Relaxed crystal structures

Ca3VO6 (R-3), relaxed in r2SCAN:
{"group": "R-3", "cell": {"a": 9.296, "c": 10.738}, "sites": [["Ca", "18f", 0.0409, 0.2692, 0.2019], ["V", "3a", 0, 0, 0], ["V", "3b", 0, 0, 0.5], ["O", "18f", 0.0263, 0.1756, 0.898], ["O", "18f", 0.0273, 0.1813, 0.404]]}

Mg3VO6 (R-3), relaxed in r2SCAN:
{"group": "R-3", "cell": {"a": 8.502, "c": 9.955}, "sites": [["Mg", "18f", 0.0399, 0.2661, 0.2016], ["V", "3a", 0, 0, 0], ["V", "3b", 0, 0, 0.5], ["O", "18f", 0.0232, 0.1859, 0.8883], ["O", "18f", 0.0263, 0.1956, 0.3976]]}

Mg3CrO6 (R-3), relaxed in r2SCAN:
{"group": "R-3", "cell": {"a": 8.421, "c": 9.867}, "sites": [["Mg", "18f", 0.044, 0.2699, 0.2028], ["Cr", "3a", 0, 0, 0], ["Cr", "3b", 0, 0, 0.5], ["O", "18f", 0.0239, 0.1847, 0.8907], ["O", "18f", 0.023, 0.1915, 0.3979]]}

Ba3VO6 (P-1), relaxed in r2SCAN:
{"group": "P-1", "cell": {"a": 6.309, "b": 7.013, "c": 15.811, "alpha": 90.42, "beta": 95.28, "gamma": 102.86}, "sites": [["Ba", "2i", 0.017, 0.5768, 0.3703], ["Ba", "2i", 0.035, 0.567, 0.872], ["Ba", "2i", 0.1679, 0.9692, 0.7086], ["Ba", "2i", 0.3086, 0.0585, 0.1955], ["Ba", "2i", 0.4472, 0.2504, 0.9299], ["Ba", "2i", 0.4641, 0.239, 0.4475], ["V", "1a", 0, 0, 0], ["V", "1b", 0, 0, 0.5], ["V", "2i", 0.4733, 0.5282, 0.2761], ["O", "2i", 0.0713, 0.2756, 0.4837], ["O", "2i", 0.0731, 0.9616, 0.886], ["O", "2i", 0.0742, 0.2766, 0.9878], ["O", "2i", 0.1207, 0.9579, 0.3965], ["O", "2i", 0.1995, 0.3415, 0.2691], ["O", "2i", 0.2692, 0.0071, 0.5585], ["O", "2i", 0.2699, 0.3431, 0.7632], ["O", "2i", 0.2819, 0.9964, 0.0394], ["O", "2i", 0.3272, 0.6837, 0.2137], ["O", "2i", 0.3891, 0.6865, 0.7071], ["O", "2i", 0.4787, 0.6033, 0.3786], ["O", "2i", 0.492, 0.638, 0.8979]]}

Sr3VO6 (P-1), relaxed in r2SCAN:
{"group": "P-1", "cell": {"a": 6.742, "b": 6.815, "c": 13.521, "alpha": 93.37, "beta": 92.37, "gamma": 92.6}, "sites": [["Sr", "2i", 0.052, 0.5739, 0.1265], ["Sr", "2i", 0.0792, 0.5623, 0.6339], ["Sr", "2i", 0.2454, 0.0549, 0.7808], ["Sr", "2i", 0.2683, 0.0951, 0.2915], ["Sr", "2i", 0.4275, 0.7434, 0.4636], ["Sr", "2i", 0.4333, 0.7491, 0.9635], ["V", "1a", 0, 0, 0], ["V", "1b", 0, 0, 0.5], ["V", "2i", 0.4849, 0.537, 0.2383], ["O", "2i", 0.048, 0.7328, 0.4659], ["O", "2i", 0.0563, 0.7346, 0.9666], ["O", "2i", 0.0587, 0.9385, 0.6316], ["O", "2i", 0.08, 0.9563, 0.1327], ["O", "2i", 0.2292, 0.449, 0.2686], ["O", "2i", 0.2436, 0.4092, 0.774], ["O", "2i", 0.2653, 0.0685, 0.9681], ["O", "2i", 0.2716, 0.0615, 0.4774], ["O", "2i", 0.4193, 0.5479, 0.1112], ["O", "2i", 0.4363, 0.7475, 0.7739], ["O", "2i", 0.4424, 0.5665, 0.6212], ["O", "2i", 0.4536, 0.7822, 0.2849]]}

Ba3CrO6 (R-3), relaxed in r2SCAN:
{"group": "R-3", "cell": {"a": 10.144, "c": 11.71}, "sites": [["Ba", "18f", 0.0421, 0.2701, 0.2032], ["Cr", "3a", 0, 0, 0], ["Cr", "3b", 0, 0, 0.5], ["O", "18f", 0.0253, 0.1603, 0.9094], ["O", "18f", 0.0189, 0.1603, 0.4108]]}
